Relaxed structures from a DFT study of the Hf vacancy on Hf/Si-terminated CuAl2-type Hf2Si(101)

They can include metastable forms and reference structures, such as a clean host or a free molecule. Learned potentials proposed many of the starting structures, and made any amorphous part.

A slab (39 Hf and 20 Si atoms), relaxed in r2SCAN with the first 24 atoms held:
59
Lattice="10.6177 0 0 2.5187 10.3146 0 0 0 24" pbc="T T F"
Hf 3.555 1.486 6.5
Hf 8.864 1.486 6.5
Hf 4.815 6.643 6.5
Hf 10.124 6.643 6.5
Si 0.901 0.708 6.879
Si 6.21 0.708 6.879
Si 2.161 5.865 6.879
Si 7.469 5.865 6.879
Hf 6.084 3.471 7.258
Hf 11.393 3.471 7.258
Hf 7.343 8.628 7.258
Hf 12.652 8.628 7.258
Hf 3.546 4.09 8.53
Hf 8.855 4.09 8.53
Hf 4.805 9.248 8.53
Hf 10.114 9.248 8.53
Si 2.16 1.696 8.909
Si 7.469 1.696 8.909
Si 3.42 6.854 8.909
Si 8.729 6.854 8.909
Hf 4.815 0.919 9.288
Hf 10.124 0.919 9.288
Hf 6.074 6.076 9.288
Hf 11.383 6.076 9.288
Hf 11.415 3.461 10.543
Hf 12.662 8.617 10.539
Hf 6.085 3.456 10.569
Hf 7.351 8.621 10.555
Si 3.441 2.695 10.937
Si 8.745 2.705 10.929
Si 4.686 7.854 10.924
Si 10.008 7.868 10.94
Hf 2.087 0.305 11.335
Hf 7.354 0.307 11.333
Hf 3.338 5.441 11.322
Hf 8.639 5.455 11.31
Hf 10.146 0.963 12.606
Hf 6.116 6.123 12.595
Hf 11.43 6.109 12.604
Hf 4.805 0.97 12.697
Si 10.048 3.72 12.938
Si 11.303 8.873 12.941
Si 6.002 8.861 12.972
Si 4.745 3.705 13.064
Hf 2.012 2.92 13.29
Hf 7.438 2.945 13.365
Hf 3.325 8.072 13.363
Hf 8.668 8.079 13.38
Hf 2.023 0.237 14.536
Hf 7.383 0.245 14.53
Hf 8.635 5.419 14.526
Hf 3.324 5.434 14.556
Si 6.018 4.8 15.029
Si 7.134 9.775 15
Si 12.536 9.858 15.047
Si 11.31 4.669 15.064
Hf 9.879 2.296 15.222
Hf 11.179 7.443 15.219
Hf 5.71 7.454 15.247

A slab (39 Hf and 20 Si atoms), relaxed in r2SCAN with the first 24 atoms held:
59
Lattice="10.6177 0 0 2.5187 10.3146 0 0 0 24" pbc="T T F"
Hf 3.555 1.486 6.5
Hf 8.864 1.486 6.5
Hf 4.815 6.643 6.5
Hf 10.124 6.643 6.5
Si 0.901 0.708 6.879
Si 6.21 0.708 6.879
Si 2.161 5.865 6.879
Si 7.469 5.865 6.879
Hf 6.084 3.471 7.258
Hf 11.393 3.471 7.258
Hf 7.343 8.628 7.258
Hf 12.652 8.628 7.258
Hf 3.546 4.09 8.53
Hf 8.855 4.09 8.53
Hf 4.805 9.248 8.53
Hf 10.114 9.248 8.53
Si 2.16 1.696 8.909
Si 7.469 1.696 8.909
Si 3.42 6.854 8.909
Si 8.729 6.854 8.909
Hf 4.815 0.919 9.288
Hf 10.124 0.919 9.288
Hf 6.074 6.076 9.288
Hf 11.383 6.076 9.288
Hf 6.113 3.446 10.525
Hf 11.409 3.46 10.547
Hf 7.353 8.616 10.545
Hf 12.671 8.615 10.544
Si 3.443 2.707 10.938
Si 8.753 2.711 10.942
Si 4.699 7.872 10.948
Si 10.014 7.873 10.941
Hf 2.093 0.306 11.342
Hf 7.375 0.311 11.34
Hf 3.3 5.472 11.296
Hf 8.64 5.467 11.314
Hf 4.829 0.932 12.622
Hf 10.168 0.971 12.618
Hf 6.104 6.116 12.614
Hf 11.418 6.131 12.633
Si 4.741 3.754 12.831
Si 10.04 3.734 12.959
Si 6.019 8.874 12.994
Si 11.325 8.89 12.95
Hf 2.055 2.946 13.35
Hf 7.384 2.94 13.389
Hf 3.347 8.089 13.401
Hf 8.661 8.127 13.352
Hf 2.103 0.294 14.518
Hf 7.445 0.288 14.525
Hf 3.345 5.385 14.55
Hf 8.602 5.461 14.523
Si 4.463 2.552 14.841
Si 5.986 4.731 15.078
Si 11.265 4.707 15.071
Si 12.593 9.891 15.077
Hf 9.835 2.314 15.235
Hf 5.751 7.389 15.211
Hf 11.131 7.507 15.245

A slab (39 Hf and 20 Si atoms), relaxed in r2SCAN with the first 24 atoms held:
59
Lattice="10.6177 0 0 2.5187 10.3146 0 0 0 24" pbc="T T F"
Hf 3.555 1.486 6.5
Hf 8.864 1.486 6.5
Hf 4.815 6.643 6.5
Hf 10.124 6.643 6.5
Si 0.901 0.708 6.879
Si 6.21 0.708 6.879
Si 2.161 5.865 6.879
Si 7.469 5.865 6.879
Hf 6.084 3.471 7.258
Hf 11.393 3.471 7.258
Hf 7.343 8.628 7.258
Hf 12.652 8.628 7.258
Hf 3.546 4.09 8.53
Hf 8.855 4.09 8.53
Hf 4.805 9.248 8.53
Hf 10.114 9.248 8.53
Si 2.16 1.696 8.909
Si 7.469 1.696 8.909
Si 3.42 6.854 8.909
Si 8.729 6.854 8.909
Hf 4.815 0.919 9.288
Hf 10.124 0.919 9.288
Hf 6.074 6.076 9.288
Hf 11.383 6.076 9.288
Hf 11.408 3.465 10.522
Hf 12.675 8.607 10.545
Hf 6.092 3.456 10.567
Hf 7.35 8.63 10.578
Si 3.45 2.695 10.902
Si 8.744 2.71 10.925
Si 10.015 7.86 10.945
Si 4.696 7.862 10.959
Hf 7.36 0.306 11.335
Hf 3.334 5.445 11.319
Hf 8.633 5.464 11.314
Hf 2.084 0.304 11.353
Hf 4.817 0.938 12.599
Hf 10.125 0.956 12.588
Hf 6.12 6.128 12.605
Hf 11.425 6.106 12.637
Si 11.323 8.866 12.935
Si 4.752 3.69 13.033
Si 10.021 3.717 12.955
Si 6.003 8.897 13.077
Hf 2.005 2.957 13.221
Hf 7.406 2.911 13.335
Hf 3.345 8.051 13.412
Hf 8.655 8.12 13.362
Hf 7.464 0.262 14.513
Hf 1.962 0.38 14.543
Hf 8.586 5.442 14.531
Hf 3.292 5.331 14.624
Si 6.001 4.726 15.009
Si 12.569 9.862 15.04
Si 11.22 4.721 15.103
Hf 5.723 7.326 15.244
Hf 11.133 7.51 15.245
Hf 9.933 2.275 15.266
Si 1.947 2.894 15.878

A slab (39 Hf and 20 Si atoms), relaxed in r2SCAN with the first 24 atoms held:
59
Lattice="10.6177 0 0 2.5187 10.3146 0 0 0 24" pbc="T T F"
Hf 3.555 1.486 6.5
Hf 8.864 1.486 6.5
Hf 4.815 6.643 6.5
Hf 10.124 6.643 6.5
Si 0.901 0.708 6.879
Si 6.21 0.708 6.879
Si 2.161 5.865 6.879
Si 7.469 5.865 6.879
Hf 6.084 3.471 7.258
Hf 11.393 3.471 7.258
Hf 7.343 8.628 7.258
Hf 12.652 8.628 7.258
Hf 3.546 4.09 8.53
Hf 8.855 4.09 8.53
Hf 4.805 9.248 8.53
Hf 10.114 9.248 8.53
Si 2.16 1.696 8.909
Si 7.469 1.696 8.909
Si 3.42 6.854 8.909
Si 8.729 6.854 8.909
Hf 4.815 0.919 9.288
Hf 10.124 0.919 9.288
Hf 6.074 6.076 9.288
Hf 11.383 6.076 9.288
Hf 6.091 3.463 10.539
Hf 11.415 3.444 10.57
Hf 7.341 8.618 10.563
Hf 12.675 8.628 10.583
Si 8.747 2.706 10.935
Si 9.996 7.852 10.937
Si 3.442 2.705 10.961
Si 4.691 7.861 10.952
Hf 2.05 0.303 11.273
Hf 7.379 0.29 11.296
Hf 3.335 5.456 11.331
Hf 8.638 5.455 11.313
Hf 4.883 0.973 12.603
Hf 10.108 0.959 12.598
Hf 6.116 6.142 12.622
Hf 11.433 6.101 12.638
Si 4.717 3.71 12.946
Si 10.066 3.705 12.968
Si 11.283 8.88 12.973
Si 5.937 8.95 13.012
Hf 2.079 2.84 13.399
Hf 7.375 2.958 13.36
Hf 3.303 8.062 13.386
Hf 8.621 8.088 13.364
Hf 7.315 0.287 14.508
Hf 8.642 5.441 14.52
Hf 3.335 5.377 14.565
Si 12.45 9.847 14.981
Si 11.279 4.62 15.08
Si 6.025 4.774 15.102
Si 7.177 9.905 15.06
Hf 4.875 2.338 15.246
Hf 9.677 2.319 15.228
Hf 11.152 7.444 15.242
Hf 5.897 7.468 15.252

A slab (39 Hf and 20 Si atoms), relaxed in r2SCAN with the first 24 atoms held:
59
Lattice="10.6177 0 0 2.5187 10.3146 0 0 0 24" pbc="T T F"
Hf 3.555 1.486 6.5
Hf 8.864 1.486 6.5
Hf 4.815 6.643 6.5
Hf 10.124 6.643 6.5
Si 0.901 0.708 6.879
Si 6.21 0.708 6.879
Si 2.161 5.865 6.879
Si 7.469 5.865 6.879
Hf 6.084 3.471 7.258
Hf 11.393 3.471 7.258
Hf 7.343 8.628 7.258
Hf 12.652 8.628 7.258
Hf 3.546 4.09 8.53
Hf 8.855 4.09 8.53
Hf 4.805 9.248 8.53
Hf 10.114 9.248 8.53
Si 2.16 1.696 8.909
Si 7.469 1.696 8.909
Si 3.42 6.854 8.909
Si 8.729 6.854 8.909
Hf 4.815 0.919 9.288
Hf 10.124 0.919 9.288
Hf 6.074 6.076 9.288
Hf 11.383 6.076 9.288
Hf 11.409 3.46 10.543
Hf 12.669 8.616 10.531
Hf 6.101 3.45 10.56
Hf 7.37 8.618 10.557
Si 4.704 7.86 10.932
Si 3.442 2.705 10.953
Si 8.751 2.708 10.957
Si 10.01 7.875 10.956
Hf 2.067 0.296 11.317
Hf 7.393 0.3 11.253
Hf 3.336 5.464 11.318
Hf 8.637 5.47 11.312
Hf 4.84 0.957 12.621
Hf 10.167 0.96 12.647
Hf 6.12 6.12 12.635
Hf 11.412 6.135 12.625
Si 10.03 3.72 12.913
Si 11.329 8.898 12.948
Si 4.748 3.715 12.968
Si 6.011 8.891 12.96
Hf 3.336 8.107 13.342
Hf 2.06 2.947 13.403
Hf 7.399 2.902 13.401
Hf 8.655 8.113 13.41
Si 7.305 0.294 14.073
Hf 2.074 0.298 14.493
Hf 3.318 5.454 14.542
Hf 8.654 5.417 14.56
Si 7.171 9.823 15.026
Si 5.987 4.674 15.089
Si 11.304 4.77 15.139
Hf 4.464 2.316 15.226
Hf 9.951 2.42 15.188
Hf 11.184 7.445 15.2
Hf 5.832 7.473 15.25

A slab (39 Hf and 20 Si atoms), relaxed in r2SCAN with the first 24 atoms held:
59
Lattice="10.6177 0 0 2.5187 10.3146 0 0 0 24" pbc="T T F"
Hf 3.555 1.486 6.5
Hf 8.864 1.486 6.5
Hf 4.815 6.643 6.5
Hf 10.124 6.643 6.5
Si 0.901 0.708 6.879
Si 6.21 0.708 6.879
Si 2.161 5.865 6.879
Si 7.469 5.865 6.879
Hf 6.084 3.471 7.258
Hf 11.393 3.471 7.258
Hf 7.343 8.628 7.258
Hf 12.652 8.628 7.258
Hf 3.546 4.09 8.53
Hf 8.855 4.09 8.53
Hf 4.805 9.248 8.53
Hf 10.114 9.248 8.53
Si 2.16 1.696 8.909
Si 7.469 1.696 8.909
Si 3.42 6.854 8.909
Si 8.729 6.854 8.909
Hf 4.815 0.919 9.288
Hf 10.124 0.919 9.288
Hf 6.074 6.076 9.288
Hf 11.383 6.076 9.288
Hf 7.373 8.605 10.516
Hf 11.42 3.449 10.554
Hf 6.075 3.454 10.571
Hf 12.694 8.625 10.564
Si 8.742 2.729 10.907
Si 10.022 7.861 10.94
Si 3.426 2.705 10.962
Si 4.705 7.877 10.959
Hf 7.388 0.304 11.297
Hf 3.349 5.458 11.331
Hf 8.663 5.462 11.307
Hf 2.083 0.314 11.378
Hf 4.914 0.95 12.534
Hf 10.044 0.975 12.531
Hf 6.134 6.083 12.575
Hf 11.447 6.123 12.617
Si 10.077 3.73 12.945
Si 6.077 8.779 12.908
Si 11.311 8.882 12.947
Si 4.731 3.689 13.085
Hf 7.433 2.961 13.338
Hf 2.047 2.858 13.383
Hf 8.671 8.141 13.375
Hf 3.372 8.18 13.428
Si 1.297 0.504 14.398
Hf 7.371 0.319 14.467
Hf 8.636 5.444 14.515
Hf 3.339 5.475 14.562
Hf 3.828 0.024 14.934
Si 6.017 4.78 15.032
Si 11.328 4.664 15.068
Si 12.397 9.848 15.083
Hf 9.831 2.3 15.199
Hf 5.821 7.411 15.229
Hf 11.162 7.431 15.236

A slab (39 Hf and 20 Si atoms), relaxed in r2SCAN with the first 24 atoms held:
59
Lattice="10.6177 0 0 2.5187 10.3146 0 0 0 24" pbc="T T F"
Hf 3.555 1.486 6.5
Hf 8.864 1.486 6.5
Hf 4.815 6.643 6.5
Hf 10.124 6.643 6.5
Si 0.901 0.708 6.879
Si 6.21 0.708 6.879
Si 2.161 5.865 6.879
Si 7.469 5.865 6.879
Hf 6.084 3.471 7.258
Hf 11.393 3.471 7.258
Hf 7.343 8.628 7.258
Hf 12.652 8.628 7.258
Hf 3.546 4.09 8.53
Hf 8.855 4.09 8.53
Hf 4.805 9.248 8.53
Hf 10.114 9.248 8.53
Si 2.16 1.696 8.909
Si 7.469 1.696 8.909
Si 3.42 6.854 8.909
Si 8.729 6.854 8.909
Hf 4.815 0.919 9.288
Hf 10.124 0.919 9.288
Hf 6.074 6.076 9.288
Hf 11.383 6.076 9.288
Hf 12.678 8.611 10.524
Hf 6.104 3.454 10.557
Hf 11.407 3.454 10.554
Hf 7.371 8.625 10.567
Si 8.75 2.714 10.949
Si 4.709 7.869 10.94
Si 10.01 7.87 10.949
Si 3.451 2.701 10.961
Hf 2.09 0.298 11.302
Hf 7.376 0.305 11.27
Hf 3.325 5.462 11.305
Hf 8.643 5.469 11.32
Hf 10.17 0.942 12.595
Hf 6.12 6.123 12.605
Hf 4.846 0.95 12.695
Hf 11.396 6.118 12.651
Si 4.738 3.725 12.935
Si 11.344 8.85 12.898
Si 10.02 3.706 12.965
Si 6 8.886 12.967
Hf 2.075 2.949 13.41
Hf 7.367 2.93 13.381
Hf 3.332 8.084 13.376
Hf 8.636 8.157 13.375
Si 7.627 0.345 14.121
Hf 2.035 0.284 14.475
Hf 3.298 5.412 14.54
Hf 8.616 5.471 14.54
Si 5.986 4.725 15.064
Si 11.233 4.697 15.116
Si 12.564 9.818 15.058
Hf 9.822 2.234 15.209
Hf 4.469 2.468 15.232
Hf 5.778 7.449 15.193
Hf 11.084 7.496 15.243

A slab (39 Hf and 20 Si atoms), relaxed in r2SCAN with the first 24 atoms held:
59
Lattice="10.6177 0 0 2.5187 10.3146 0 0 0 24" pbc="T T F"
Hf 3.555 1.486 6.5
Hf 8.864 1.486 6.5
Hf 4.815 6.643 6.5
Hf 10.124 6.643 6.5
Si 0.901 0.708 6.879
Si 6.21 0.708 6.879
Si 2.161 5.865 6.879
Si 7.469 5.865 6.879
Hf 6.084 3.471 7.258
Hf 11.393 3.471 7.258
Hf 7.343 8.628 7.258
Hf 12.652 8.628 7.258
Hf 3.546 4.09 8.53
Hf 8.855 4.09 8.53
Hf 4.805 9.248 8.53
Hf 10.114 9.248 8.53
Si 2.16 1.696 8.909
Si 7.469 1.696 8.909
Si 3.42 6.854 8.909
Si 8.729 6.854 8.909
Hf 4.815 0.919 9.288
Hf 10.124 0.919 9.288
Hf 6.074 6.076 9.288
Hf 11.383 6.076 9.288
Hf 7.354 8.629 10.52
Hf 12.675 8.613 10.541
Hf 6.093 3.455 10.59
Hf 11.41 3.468 10.556
Si 3.44 2.699 10.94
Si 8.743 2.706 10.945
Si 4.699 7.863 10.939
Si 10.03 7.865 10.918
Hf 2.078 0.309 11.335
Hf 3.349 5.451 11.333
Hf 8.647 5.457 11.306
Hf 7.351 0.31 11.353
Hf 4.805 0.943 12.635
Hf 10.145 0.956 12.615
Hf 6.117 6.124 12.574
Hf 11.433 6.101 12.616
Si 6.005 8.865 12.949
Si 10.031 3.73 12.974
Si 11.316 8.855 12.951
Si 4.75 3.703 13.072
Hf 8.625 8.139 13.246
Hf 2.014 2.906 13.311
Hf 7.419 2.912 13.391
Hf 3.359 8.077 13.38
Hf 2.003 0.248 14.474
Hf 7.431 0.177 14.602
Hf 3.354 5.445 14.557
Hf 8.646 5.51 14.609
Si 6.052 4.835 15.018
Si 11.307 4.67 15.067
Si 12.557 9.859 15.059
Hf 9.886 2.278 15.243
Hf 6.047 7.486 15.239
Hf 11.204 7.462 15.295
Si 8.693 7.955 15.912

A slab (39 Hf and 20 Si atoms), relaxed in r2SCAN with the first 24 atoms held:
59
Lattice="10.6177 0 0 2.5187 10.3146 0 0 0 24" pbc="T T F"
Hf 3.555 1.486 6.5
Hf 8.864 1.486 6.5
Hf 4.815 6.643 6.5
Hf 10.124 6.643 6.5
Si 0.901 0.708 6.879
Si 6.21 0.708 6.879
Si 2.161 5.865 6.879
Si 7.469 5.865 6.879
Hf 6.084 3.471 7.258
Hf 11.393 3.471 7.258
Hf 7.343 8.628 7.258
Hf 12.652 8.628 7.258
Hf 3.546 4.09 8.53
Hf 8.855 4.09 8.53
Hf 4.805 9.248 8.53
Hf 10.114 9.248 8.53
Si 2.16 1.696 8.909
Si 7.469 1.696 8.909
Si 3.42 6.854 8.909
Si 8.729 6.854 8.909
Hf 4.815 0.919 9.288
Hf 10.124 0.919 9.288
Hf 6.074 6.076 9.288
Hf 11.383 6.076 9.288
Hf 12.67 8.619 10.486
Hf 6.1 3.452 10.569
Hf 11.422 3.461 10.565
Hf 7.373 8.619 10.56
Si 4.726 7.861 10.909
Si 10.009 7.877 10.945
Si 3.448 2.69 10.985
Si 8.753 2.713 10.966
Hf 7.359 0.312 11.247
Hf 2.062 0.297 11.328
Hf 3.332 5.456 11.303
Hf 8.65 5.484 11.322
Hf 6.111 6.098 12.601
Hf 11.403 6.147 12.618
Hf 4.839 0.935 12.724
Hf 10.145 0.973 12.677
Si 10.033 3.736 12.928
Si 11.328 8.886 12.872
Si 4.736 3.714 12.964
Si 6.005 8.863 12.97
Hf 3.311 8.099 13.217
Hf 7.402 2.927 13.414
Hf 8.654 8.151 13.377
Hf 2.053 2.918 13.46
Si 7.423 0.269 14.046
Hf 2.002 0.164 14.542
Hf 3.353 5.499 14.621
Hf 8.657 5.469 14.551
Si 6.014 4.717 15.076
Si 11.326 4.854 15.143
Hf 10.009 2.497 15.222
Hf 11.379 7.614 15.214
Hf 4.474 2.453 15.252
Hf 5.902 7.442 15.256
Si 3.42 8.038 15.891

A slab (60 Hf and 30 Si atoms), relaxed in r2SCAN with the first 36 atoms held:
90
Lattice="8.099 -10.3146 0 7.8275 10.3146 0 0 0 24" pbc="T T F"
Hf 7.605 -3.672 6.5
Hf 12.914 -3.672 6.5
Hf 3.555 1.486 6.5
Hf 8.864 1.486 6.5
Hf 14.173 1.486 6.5
Hf 10.124 6.643 6.5
Si 4.951 -4.45 6.879
Si 10.259 -4.45 6.879
Si 0.901 0.708 6.879
Si 6.21 0.708 6.879
Si 11.519 0.708 6.879
Si 7.469 5.865 6.879
Hf 8.874 -6.844 7.258
Hf 4.825 -1.687 7.258
Hf 10.133 -1.687 7.258
Hf 6.084 3.471 7.258
Hf 11.393 3.471 7.258
Hf 7.343 8.628 7.258
Hf 6.336 -6.224 8.53
Hf 2.286 -1.067 8.53
Hf 7.595 -1.067 8.53
Hf 12.904 -1.067 8.53
Hf 3.546 4.091 8.53
Hf 8.855 4.091 8.53
Si 6.21 -3.461 8.909
Si 11.519 -3.461 8.909
Si 2.16 1.696 8.909
Si 7.469 1.696 8.909
Si 12.778 1.696 8.909
Si 8.729 6.854 8.909
Hf 7.605 -9.396 9.288
Hf 3.555 -4.239 9.288
Hf 8.864 -4.239 9.288
Hf 4.815 0.919 9.288
Hf 10.124 0.919 9.288
Hf 6.074 6.076 9.288
Hf 8.884 -6.857 10.552
Hf 4.835 -1.699 10.552
Hf 10.144 -1.699 10.552
Hf 6.094 3.458 10.552
Hf 11.403 3.458 10.552
Hf 7.354 8.615 10.552
Si 6.227 -7.607 10.943
Si 2.178 -2.45 10.943
Si 7.486 -2.45 10.943
Si 12.795 -2.45 10.943
Si 3.437 2.707 10.943
Si 8.746 2.707 10.943
Hf 6.117 -4.857 11.311
Hf 11.426 -4.857 11.311
Hf 2.068 0.301 11.311
Hf 7.377 0.301 11.311
Hf 12.686 0.301 11.311
Hf 8.636 5.458 11.311
Hf 7.64 -9.348 12.623
Hf 3.591 -4.191 12.623
Hf 8.899 -4.191 12.623
Hf 4.85 0.966 12.623
Hf 10.159 0.966 12.623
Hf 6.109 6.124 12.623
Si 7.522 -6.59 12.96
Si 3.472 -1.433 12.96
Si 8.781 -1.433 12.96
Si 14.09 -1.433 12.96
Si 4.732 3.725 12.96
Si 10.041 3.725 12.96
Hf 10.173 -7.388 13.39
Hf 6.123 -2.23 13.39
Hf 11.432 -2.23 13.39
Hf 7.383 2.927 13.39
Hf 12.692 2.927 13.39
Hf 8.642 8.084 13.39
Hf 6.094 -4.888 14.536
Hf 11.403 -4.888 14.536
Hf 2.044 0.269 14.536
Hf 7.353 0.269 14.536
Hf 12.662 0.269 14.536
Hf 8.612 5.426 14.536
Si 8.745 -5.616 15.068
Si 4.695 -0.458 15.068
Si 10.004 -0.458 15.068
Si 15.313 -0.458 15.068
Si 5.955 4.699 15.068
Si 11.264 4.699 15.068
Hf 7.325 -8.011 15.238
Hf 3.276 -2.853 15.238
Hf 8.584 -2.853 15.238
Hf 4.535 2.304 15.238
Hf 9.844 2.304 15.238
Hf 5.794 7.461 15.238

A slab (59 Hf and 30 Si atoms), relaxed in r2SCAN with the first 36 atoms held:
89
Lattice="8.099 -10.3146 0 7.8275 10.3146 0 0 0 24" pbc="T T F"
Hf 7.605 -3.672 6.5
Hf 12.914 -3.672 6.5
Hf 3.555 1.486 6.5
Hf 8.864 1.486 6.5
Hf 14.173 1.486 6.5
Hf 10.124 6.643 6.5
Si 4.951 -4.45 6.879
Si 10.259 -4.45 6.879
Si 0.901 0.708 6.879
Si 6.21 0.708 6.879
Si 11.519 0.708 6.879
Si 7.469 5.865 6.879
Hf 8.874 -6.844 7.258
Hf 4.825 -1.687 7.258
Hf 10.133 -1.687 7.258
Hf 6.084 3.471 7.258
Hf 11.393 3.471 7.258
Hf 7.343 8.628 7.258
Hf 6.336 -6.224 8.53
Hf 2.286 -1.067 8.53
Hf 7.595 -1.067 8.53
Hf 12.904 -1.067 8.53
Hf 3.546 4.091 8.53
Hf 8.855 4.091 8.53
Si 6.21 -3.461 8.909
Si 11.519 -3.461 8.909
Si 2.16 1.696 8.909
Si 7.469 1.696 8.909
Si 12.778 1.696 8.909
Si 8.729 6.854 8.909
Hf 7.605 -9.396 9.288
Hf 3.555 -4.239 9.288
Hf 8.864 -4.239 9.288
Hf 4.815 0.919 9.288
Hf 10.124 0.919 9.288
Hf 6.074 6.076 9.288
Hf 8.893 -6.852 10.548
Hf 10.145 -1.699 10.541
Hf 11.408 3.459 10.544
Hf 7.354 8.617 10.547
Hf 4.833 -1.692 10.561
Hf 6.085 3.454 10.576
Si 6.227 -7.606 10.938
Si 2.173 -2.459 10.93
Si 12.793 -2.453 10.935
Si 7.49 -2.445 10.945
Si 3.439 2.697 10.938
Si 8.749 2.703 10.933
Hf 6.122 -4.855 11.311
Hf 11.436 -4.871 11.323
Hf 2.088 0.305 11.338
Hf 7.355 0.31 11.337
Hf 12.684 0.3 11.305
Hf 8.64 5.452 11.31
Hf 7.626 -9.355 12.613
Hf 3.6 -4.197 12.619
Hf 8.911 -4.205 12.611
Hf 10.158 0.964 12.615
Hf 6.115 6.13 12.594
Hf 4.807 0.975 12.694
Si 7.512 -6.597 12.944
Si 8.786 -1.442 12.944
Si 3.482 -1.448 12.974
Si 14.091 -1.437 12.955
Si 10.064 3.722 12.954
Si 4.741 3.709 13.071
Hf 10.103 -7.392 13.294
Hf 6.14 -2.243 13.393
Hf 11.43 -2.231 13.371
Hf 7.44 2.941 13.366
Hf 12.7 2.927 13.385
Hf 8.647 8.077 13.371
Hf 6.111 -4.899 14.536
Hf 2.009 0.235 14.546
Hf 7.389 0.246 14.536
Hf 12.666 0.27 14.523
Hf 8.617 5.422 14.527
Hf 11.422 -4.871 14.557
Si 4.609 -0.529 14.999
Si 6.007 4.812 15.029
Si 8.786 -5.645 15.073
Si 10.025 -0.453 15.063
Si 15.309 -0.471 15.052
Si 11.279 4.692 15.063
Hf 7.346 -8.016 15.228
Hf 3.257 -2.875 15.245
Hf 8.651 -2.863 15.225
Hf 9.878 2.296 15.234
Hf 5.749 7.468 15.235

A slab (59 Hf and 30 Si atoms), relaxed in r2SCAN with the first 36 atoms held:
89
Lattice="8.099 -10.3146 0 7.8275 10.3146 0 0 0 24" pbc="T T F"
Hf 7.605 -3.672 6.5
Hf 12.914 -3.672 6.5
Hf 3.555 1.486 6.5
Hf 8.864 1.486 6.5
Hf 14.173 1.486 6.5
Hf 10.124 6.643 6.5
Si 4.951 -4.45 6.879
Si 10.259 -4.45 6.879
Si 0.901 0.708 6.879
Si 6.21 0.708 6.879
Si 11.519 0.708 6.879
Si 7.469 5.865 6.879
Hf 8.874 -6.844 7.258
Hf 4.825 -1.687 7.258
Hf 10.133 -1.687 7.258
Hf 6.084 3.471 7.258
Hf 11.393 3.471 7.258
Hf 7.343 8.628 7.258
Hf 6.336 -6.224 8.53
Hf 2.286 -1.067 8.53
Hf 7.595 -1.067 8.53
Hf 12.904 -1.067 8.53
Hf 3.546 4.091 8.53
Hf 8.855 4.091 8.53
Si 6.21 -3.461 8.909
Si 11.519 -3.461 8.909
Si 2.16 1.696 8.909
Si 7.469 1.696 8.909
Si 12.778 1.696 8.909
Si 8.729 6.854 8.909
Hf 7.605 -9.396 9.288
Hf 3.555 -4.239 9.288
Hf 8.864 -4.239 9.288
Hf 4.815 0.919 9.288
Hf 10.124 0.919 9.288
Hf 6.074 6.076 9.288
Hf 8.888 -6.854 10.549
Hf 4.832 -1.696 10.543
Hf 6.113 3.446 10.528
Hf 11.407 3.457 10.547
Hf 7.357 8.613 10.549
Hf 10.152 -1.699 10.55
Si 6.231 -7.605 10.943
Si 2.179 -2.443 10.949
Si 7.492 -2.443 10.941
Si 12.801 -2.447 10.941
Si 3.442 2.71 10.939
Si 8.753 2.707 10.944
Hf 6.125 -4.847 11.314
Hf 11.403 -4.839 11.304
Hf 2.09 0.308 11.341
Hf 7.37 0.311 11.34
Hf 12.695 0.302 11.311
Hf 8.634 5.456 11.302
Hf 7.649 -9.345 12.628
Hf 3.59 -4.198 12.611
Hf 8.896 -4.185 12.635
Hf 4.826 0.939 12.626
Hf 10.159 0.959 12.612
Hf 6.112 6.127 12.625
Si 4.743 3.762 12.833
Si 7.52 -6.584 12.964
Si 3.493 -1.436 12.982
Si 8.796 -1.432 12.959
Si 14.107 -1.428 12.965
Si 10.047 3.719 12.952
Hf 10.158 -7.367 13.357
Hf 6.128 -2.194 13.352
Hf 11.444 -2.237 13.389
Hf 7.386 2.937 13.396
Hf 12.697 2.934 13.386
Hf 8.658 8.103 13.403
Hf 6.098 -4.846 14.516
Hf 2.095 0.288 14.517
Hf 7.422 0.286 14.526
Hf 12.68 0.276 14.534
Hf 8.61 5.416 14.53
Hf 11.452 -4.923 14.555
Si 4.464 2.561 14.843
Si 8.75 -5.614 15.074
Si 10.028 -0.457 15.069
Si 15.361 -0.429 15.072
Si 11.275 4.686 15.065
Si 5.994 4.756 15.084
Hf 7.287 -7.992 15.245
Hf 3.245 -2.916 15.199
Hf 8.584 -2.817 15.249
Hf 9.867 2.29 15.228
Hf 5.802 7.466 15.246
